Relaxed crystal structures

Ba4As2O (I4/mmm), relaxed in r2SCAN:
{"group": "I4/mmm", "cell": {"a": 5.163, "c": 17.336}, "sites": [["Ba", "4c", 0, 0.5, 0], ["Ba", "4e", 0, 0, 0.1754], ["As", "4e", 0, 0, 0.364], ["O", "2a", 0, 0, 0]]}

Ba3SiI2 (Fddd), relaxed in r2SCAN:
{"group": "Fddd", "origin": 2, "cell": {"a": 10.146, "b": 14.182, "c": 29.768}, "sites": [["Ba", "16e", 0.3328, 0.125, 0.125], ["Ba", "32h", 0.1089, 0.3555, 0.2163], ["Si", "16g", 0.125, 0.125, 0.0409], ["I", "16g", 0.125, 0.125, 0.3788], ["I", "16g", 0.125, 0.125, 0.5476]]}
